Relaxed surfaces of Cr2Mo3O12 (C2/c)

Miller indices refer to the conventional cell with roughly a = 15.8 Å, b = 9.2 Å, c = 9.4 Å, beta = 124.5°. A slab's termination, or an adsorbate's site, needn't be the most stable one. Unless it was free, the lattice is the bulk crystal's, which may come from another functional.

A (100) slab with H2O added as an adsorbate (8 Cr, 2 H, 12 Mo and 49 O atoms), relaxed in r2SCAN+U with the first 20 atoms held:
71
Lattice="9.1985 0 0 0 9.4641 0 0 0 27.5325" pbc="T T F"
O 3.022 0.517 5.989
O 6.173 5.269 5.982
O 3.405 3.058 7.235
Mo 3.695 1.282 7.335
Mo 5.497 6.017 7.336
O 5.772 7.796 7.253
O 5.471 0.999 7.4
O 3.722 5.725 7.401
Cr 2.378 4.502 7.908
Cr 6.811 9.238 7.912
O 0.82 3.313 7.996
O 8.366 8.045 8.001
O 8.026 1.275 8.186
O 1.164 6.001 8.192
O 2.937 0.643 8.816
O 6.264 5.371 8.81
Mo 8.977 2.429 9.115
Mo 0.213 7.16 9.115
O 2.796 4.295 9.735
O 6.397 9.04 9.74
O 7.95 3.546 10.005
O 1.248 8.277 9.995
O 0.786 1.564 10.28
O 8.407 6.299 10.288
Cr 2.292 0.343 10.608
Cr 6.9 5.075 10.616
O 5.368 3.905 11.001
O 3.824 8.646 11.01
O 3.359 1.89 11.245
Mo 3.639 3.625 11.151
O 5.826 6.622 11.231
Mo 5.553 8.358 11.151
O 1.585 0.075 12.424
O 7.565 4.814 12.455
O 2.987 4.42 12.577
O 6.213 9.139 12.58
O 1.221 2.6 13.769
O 7.962 7.326 13.806
Mo 0.949 0.865 13.858
Mo 8.224 5.584 13.895
O 8.421 0.579 14.03
O 0.76 5.299 14.021
Cr 2.295 4.146 14.395
Cr 6.891 8.87 14.403
O 3.798 2.917 14.701
O 5.374 7.658 14.701
O 5.832 0.932 14.995
O 3.345 5.672 15.008
O 1.813 0.197 15.266
O 7.407 4.927 15.324
Mo 4.804 2.056 15.87
Mo 4.377 6.797 15.878
O 1.688 3.839 16.207
O 7.504 8.59 16.221
O 5.757 3.202 16.794
O 3.433 7.957 16.813
O 3.77 1.181 17.01
O 5.426 5.937 17
Cr 2.227 9.451 17.087
Cr 6.937 4.702 17.203
O 8.334 3.444 17.583
O 0.876 8.228 17.594
Mo 0.907 3.193 17.669
Mo 8.303 7.943 17.674
O 1.195 1.419 17.786
O 8.048 6.17 17.774
O 1.525 3.964 19.046
O 7.641 8.673 19.056
O 6.412 4.491 19.196
H 6.915 3.735 19.528
H 6.761 5.264 19.66

A (100) slab with NH3 added as an adsorbate (8 Cr, 3 H, 12 Mo, 1 N and 48 O atoms), relaxed in r2SCAN+U with the first 20 atoms held:
72
Lattice="9.1985 0 0 0 9.4641 0 0 0 27.5325" pbc="T T F"
O 3.022 0.517 5.989
O 6.173 5.269 5.982
O 3.405 3.058 7.235
Mo 3.695 1.282 7.335
Mo 5.497 6.017 7.336
O 5.772 7.796 7.253
O 5.471 0.999 7.4
O 3.722 5.725 7.401
Cr 2.378 4.502 7.908
Cr 6.811 9.238 7.912
O 0.82 3.313 7.996
O 8.366 8.045 8.001
O 8.026 1.275 8.186
O 1.164 6.001 8.192
O 2.937 0.643 8.816
O 6.264 5.371 8.81
Mo 8.977 2.429 9.115
Mo 0.213 7.16 9.115
O 2.796 4.295 9.735
O 6.397 9.04 9.74
O 7.951 3.546 10.006
O 1.248 8.277 9.995
O 0.787 1.564 10.28
O 8.408 6.299 10.288
Cr 2.292 0.343 10.607
Cr 6.9 5.075 10.618
O 5.369 3.904 11
O 3.824 8.646 11.01
O 3.358 1.89 11.246
Mo 3.639 3.625 11.15
O 5.825 6.622 11.23
Mo 5.553 8.358 11.151
O 1.584 0.073 12.423
O 7.559 4.815 12.458
O 2.987 4.422 12.575
O 6.213 9.138 12.582
O 1.221 2.6 13.764
O 7.963 7.329 13.807
Mo 0.947 0.865 13.855
Mo 8.223 5.585 13.898
O 8.42 0.58 14.028
O 0.76 5.297 14.02
Cr 2.293 4.146 14.389
Cr 6.893 8.869 14.404
O 3.801 2.918 14.697
O 5.375 7.656 14.707
O 5.834 0.933 14.996
O 3.34 5.675 15.004
O 1.81 0.198 15.265
O 7.412 4.936 15.329
Mo 4.803 2.056 15.868
Mo 4.371 6.798 15.878
O 1.697 3.832 16.203
O 7.503 8.595 16.224
O 5.749 3.201 16.805
O 3.424 7.957 16.811
O 3.768 1.181 17.008
O 5.402 5.929 17.011
Cr 2.219 9.453 17.086
Cr 6.933 4.704 17.236
O 8.357 3.47 17.599
O 0.873 8.235 17.608
Mo 0.922 3.202 17.674
Mo 8.296 7.95 17.681
O 1.194 1.424 17.788
O 8.047 6.181 17.777
O 1.586 3.969 19.038
O 7.625 8.681 19.06
N 6.333 4.47 19.215
H 5.351 4.694 19.336
H 6.485 3.511 19.509
H 6.881 5.081 19.81

A (100) slab with NH3 added as an adsorbate (8 Cr, 3 H, 12 Mo, 1 N and 48 O atoms), relaxed in r2SCAN+U with the first 20 atoms held:
72
Lattice="9.1985 0 0 0 9.4641 0 0 0 27.5325" pbc="T T F"
O 3.022 0.517 5.989
O 6.173 5.269 5.982
O 3.405 3.058 7.235
Mo 3.695 1.282 7.335
Mo 5.497 6.017 7.336
O 5.772 7.796 7.253
O 5.471 0.999 7.4
O 3.722 5.725 7.401
Cr 2.378 4.502 7.908
Cr 6.811 9.238 7.912
O 0.82 3.313 7.996
O 8.366 8.045 8.001
O 8.026 1.275 8.186
O 1.164 6.001 8.192
O 2.937 0.643 8.816
O 6.264 5.371 8.81
Mo 8.977 2.429 9.115
Mo 0.213 7.16 9.115
O 2.796 4.295 9.735
O 6.397 9.04 9.74
O 7.95 3.546 10.004
O 1.246 8.277 9.998
O 0.785 1.563 10.281
O 8.408 6.299 10.287
Cr 2.292 0.345 10.61
Cr 6.902 5.075 10.618
O 5.369 3.907 11.003
O 3.823 8.646 11.009
O 3.357 1.894 11.247
Mo 3.639 3.629 11.152
O 5.828 6.624 11.233
Mo 5.553 8.36 11.151
O 1.595 0.083 12.434
O 7.58 4.818 12.449
O 2.984 4.435 12.571
O 6.207 9.145 12.582
O 1.216 2.619 13.757
O 7.975 7.345 13.784
Mo 0.944 0.884 13.855
Mo 8.233 5.6 13.889
O 8.416 0.601 14.008
O 0.768 5.309 14.046
Cr 2.303 4.152 14.388
Cr 6.905 8.876 14.396
O 3.805 2.902 14.664
O 5.39 7.663 14.715
O 5.851 0.941 15.001
O 3.377 5.662 15.01
O 1.781 0.232 15.287
O 7.394 4.965 15.305
Mo 4.807 2.065 15.853
Mo 4.385 6.805 15.884
O 1.737 3.821 16.21
O 7.536 8.596 16.209
O 5.735 3.231 16.784
O 3.412 7.963 16.792
O 3.778 1.187 16.996
O 5.421 5.96 17.034
Cr 2.224 0.007 17.099
Cr 6.94 4.711 17.216
O 8.357 3.455 17.527
O 0.877 8.262 17.642
Mo 0.924 3.215 17.671
Mo 8.306 7.945 17.676
O 1.229 1.447 17.841
O 8.08 6.17 17.752
O 1.524 4.027 19.037
O 7.597 8.656 19.047
N 6.386 4.455 19.207
H 5.417 4.714 19.361
H 6.51 3.484 19.473
H 6.974 5.031 19.8

A (100) slab (8 Cr, 12 Mo and 48 O atoms), relaxed in r2SCAN+U with the first 20 atoms held:
68
Lattice="9.1985 0 0 0 9.4641 0 0 0 27.5325" pbc="T T F"
O 3.022 0.517 5.989
O 6.173 5.269 5.982
O 3.405 3.058 7.235
Mo 3.695 1.282 7.335
Mo 5.497 6.017 7.336
O 5.772 7.796 7.253
O 5.471 0.999 7.4
O 3.722 5.725 7.401
Cr 2.378 4.502 7.908
Cr 6.811 9.238 7.912
O 0.82 3.313 7.996
O 8.366 8.045 8.001
O 8.026 1.275 8.186
O 1.164 6.001 8.192
O 2.937 0.643 8.816
O 6.264 5.371 8.81
Mo 8.977 2.429 9.115
Mo 0.213 7.16 9.115
O 2.796 4.295 9.735
O 6.397 9.04 9.74
O 7.943 3.545 9.997
O 1.242 8.278 10.001
O 0.786 1.567 10.284
O 8.407 6.297 10.284
Cr 2.292 0.344 10.611
Cr 6.9 5.075 10.609
O 5.366 3.915 11.013
O 3.82 8.637 10.999
O 3.364 1.889 11.24
Mo 3.637 3.626 11.154
O 5.834 6.624 11.235
Mo 5.55 8.359 11.151
O 1.604 0.08 12.437
O 7.616 4.806 12.422
O 2.976 4.41 12.582
O 6.189 9.146 12.587
O 1.212 2.603 13.776
O 7.957 7.327 13.77
Mo 0.947 0.865 13.866
Mo 8.237 5.592 13.866
O 8.418 0.573 14.008
O 0.765 5.311 14.054
Cr 2.301 4.133 14.41
Cr 6.891 8.871 14.406
O 3.8 2.893 14.7
O 5.376 7.658 14.728
O 5.862 0.944 15.031
O 3.372 5.647 15.025
O 1.781 0.2 15.292
O 7.355 4.923 15.261
Mo 4.805 2.056 15.89
Mo 4.382 6.789 15.903
O 1.687 3.822 16.214
O 7.536 8.55 16.197
O 5.724 3.236 16.821
O 3.412 7.941 16.814
O 3.766 1.168 17.007
O 5.44 5.934 17.03
Cr 6.97 4.71 17.093
Cr 2.21 9.447 17.114
O 8.307 3.455 17.549
O 0.867 8.227 17.629
Mo 0.885 3.196 17.678
Mo 8.296 7.911 17.678
O 1.198 1.426 17.812
O 8.044 6.126 17.756
O 1.503 3.988 19.035
O 7.598 8.649 19.027
